Relaxed surfaces of Ti5CAl2N2 (R3m)

Miller indices refer to the conventional cell with roughly a = 3.0 Å, c = 48.1 Å. A slab's termination, or an adsorbate's site, needn't be the most stable one. Unless it was free, the lattice is the bulk crystal's, which may come from another functional.

A (01-12) slab (8 Al, 4 C, 8 N and 20 Ti atoms), relaxed in r2SCAN with the first 18 atoms held:
40
Lattice="3.0115 0 0 0 16.1148 0 0 0 26.6668" pbc="T T F"
Ti 0 6.499 11.049
C 1.506 0.819 11.307
Al 0 11.011 11.538
N 1.506 7.547 12.037
Ti 0 15.574 12.033
Al 0 4.087 12.536
N 1.506 14.222 12.761
Ti 0 8.607 13.026
Ti 1.506 1.736 13.155
Ti 0 13.039 13.507
Ti 1.506 6.218 13.641
C 0 0.537 13.899
Al 1.506 10.73 14.131
N 0 7.266 14.63
Ti 1.506 15.292 14.626
Al 1.506 3.806 15.129
N 0 13.941 15.354
Ti 1.506 8.326 15.619
Al 0 4.654 7.641
Ti 1.506 2.252 8.05
C 0 1.014 8.614
Ti 1.506 6.795 8.629
N 0 7.924 9.408
Ti 1.506 15.884 9.514
Al 1.506 4.353 10.016
N 0 14.476 10.132
Ti 1.506 8.859 10.456
Ti 0 2.043 10.55
Ti 1.506 13.38 10.905
Ti 0 1.391 15.816
Ti 1.506 12.708 16.068
Ti 0 5.966 16.216
C 1.506 0.246 16.576
Al 0 10.437 16.638
Ti 0 14.933 17.134
N 1.506 6.899 17.266
Ti 0 8.032 18.042
N 1.506 13.705 17.998
Ti 0 12.483 18.509
Al 1.506 10.171 19.063

A (0001) slab (2 Al, 1 C, 2 N and 5 Ti atoms), relaxed in r2SCAN with the first 3 atoms held:
10
Lattice="3.0115 0 0 -1.5058 2.6081 0 0 0 28.45" pbc="T T F"
Ti 0 0 11.897
Al 0 1.739 14.126
Ti 0 0 16.355
Al 0 0 7.366
Ti 0 1.739 9.575
N 1.506 0.869 10.746
N 1.506 0.869 17.45
Ti 0 1.739 18.71
C 0 0 20.014
Ti 1.506 0.869 21.084

A (01-15) slab (10 Al, 5 C, 10 N and 25 Ti atoms), relaxed in r2SCAN with the first 21 atoms held:
50
Lattice="3.0115 0 0 1.5058 16.5999 0 0 0 28.4738" pbc="T T F"
C 3.012 13.98 11.752
Ti 1.506 5.488 12.15
Ti 1.506 12.523 12.257
Ti 3.012 3.031 12.384
N 3.012 11.075 12.765
Ti 1.506 9.79 13.317
Al 3.012 0.417 13.476
N 1.506 3.912 13.524
Al 3.012 7.411 13.573
Ti 3.012 14.597 13.721
C 1.506 13.297 14.269
Ti 3.012 4.805 14.667
Ti 3.012 11.84 14.774
Ti 1.506 2.348 14.901
N 1.506 10.392 15.282
Ti 3.012 9.107 15.834
N 3.012 3.229 16.041
Al 3.012 16.334 15.993
Al 1.506 6.728 16.09
Ti 1.506 13.914 16.238
C 3.012 12.614 16.786
Ti 3.012 4.345 7.645
N 1.506 5.366 8.468
Al 3.012 1.662 8.569
Ti 3.012 15.887 8.746
C 1.506 14.572 9.109
Ti 3.012 6.125 9.655
Ti 3.012 13.214 9.806
Ti 1.506 3.687 9.885
N 1.506 11.727 10.203
Ti 3.012 10.535 10.801
Al 1.506 1.086 10.983
N 3.012 4.6 11.033
Al 1.506 8.099 11.086
Ti 1.506 15.293 11.177
Ti 1.506 4.165 17.152
Ti 1.506 11.162 17.269
Ti 3.012 1.724 17.463
N 3.012 9.747 17.8
Ti 1.506 8.415 18.317
Al 1.506 15.634 18.384
Al 3.012 6.087 18.511
N 1.506 2.574 18.594
Ti 3.012 13.18 18.799
C 1.506 11.934 19.376
Ti 3.012 3.537 19.544
Ti 3.012 10.448 19.713
N 1.506 9.106 20.374
Ti 3.012 7.817 20.688
Al 1.506 5.466 20.892

A (10-11) slab (8 Al, 4 C, 8 N and 20 Ti atoms), relaxed in r2SCAN with the first 18 atoms held:
40
Lattice="3.0115 0 0 -1.5058 16.0443 0 0 0 27.2311" pbc="T T F"
Ti 1.506 9.352 11.321
Al 1.506 4.812 11.567
Ti 1.506 0.163 11.82
Al 0 11.625 12.068
Ti 0 7.093 12.314
Ti 0 2.592 12.558
N 1.506 14.991 12.756
N 1.506 8.287 13.12
C 1.506 1.529 13.487
Ti 0 13.945 13.684
Ti 0 9.493 13.925
Al 0 4.953 14.172
Ti 0 0.304 14.424
Al 1.506 11.766 14.673
Ti 1.506 7.234 14.918
Ti 1.506 2.733 15.163
N 0 15.132 15.361
N 0 8.428 15.724
Ti 0 2.252 7.552
C 1.506 1.095 8.162
Al 0 4.76 9.085
Ti 0 0.025 9.282
Ti 1.506 2.461 9.917
Ti 1.506 7.001 9.861
N 0 14.794 10.123
N 0 8.245 10.454
C 0 1.352 10.874
Ti 1.506 13.846 11.062
C 0 1.668 16.117
Ti 1.506 14.034 16.263
Ti 1.506 9.645 16.501
Al 1.506 5.174 16.667
Ti 1.506 0.39 16.927
Al 0 11.895 17.187
Ti 0 7.422 17.498
N 1.506 15.35 17.992
N 1.506 8.514 18.382
Ti 0 14.231 18.7
Ti 0 9.758 18.953
Al 1.506 12.035 19.619

A (01-18) slab (10 Al, 5 C, 10 N and 25 Ti atoms), relaxed in r2SCAN with the first 18 atoms held:
50
Lattice="3.0115 0 0 0 17.4652 0 0 0 26.784" pbc="T T F"
N 1.506 7.67 11.278
Al 1.506 3.928 11.55
Ti 0 6.319 11.64
Ti 0 16.192 12.135
Ti 1.506 1.191 12.257
Ti 1.506 11.018 12.732
Al 0 13.447 12.839
C 0 9.653 13.087
Ti 1.506 8.138 13.377
N 1.506 16.899 13.39
N 0 6.631 13.671
Al 0 2.89 13.942
Ti 1.506 5.28 14.032
Ti 1.506 15.153 14.527
Ti 0 0.153 14.649
Ti 0 9.98 15.124
Al 1.506 12.409 15.231
C 1.506 8.614 15.479
Ti 0 0.61 7.591
Ti 1.506 12.994 7.989
C 0 11.642 8.157
Al 0 15.35 8.181
N 1.506 1.485 8.548
Ti 1.506 10.197 8.648
N 0 8.676 8.835
Al 0 4.983 9.258
Ti 1.506 7.42 9.27
Ti 0 2.165 9.803
Ti 1.506 17.162 9.763
Ti 0 12.061 10.308
Al 1.506 14.452 10.479
C 1.506 10.674 10.671
N 0 0.476 11.013
Ti 0 9.198 11.006
Ti 0 7.106 15.747
N 0 15.868 15.769
N 1.506 5.631 16.074
Al 1.506 1.879 16.275
Ti 0 4.241 16.392
Ti 0 14.175 16.969
Ti 1.506 16.65 17.027
Al 0 11.377 17.496
Ti 1.506 8.887 17.551
C 0 7.574 17.946
Ti 1.506 6.057 18.066
N 1.506 14.853 18.223
N 0 4.639 18.526
Al 0 1.001 18.609
Ti 1.506 3.319 18.659
Ti 0 15.718 19.185
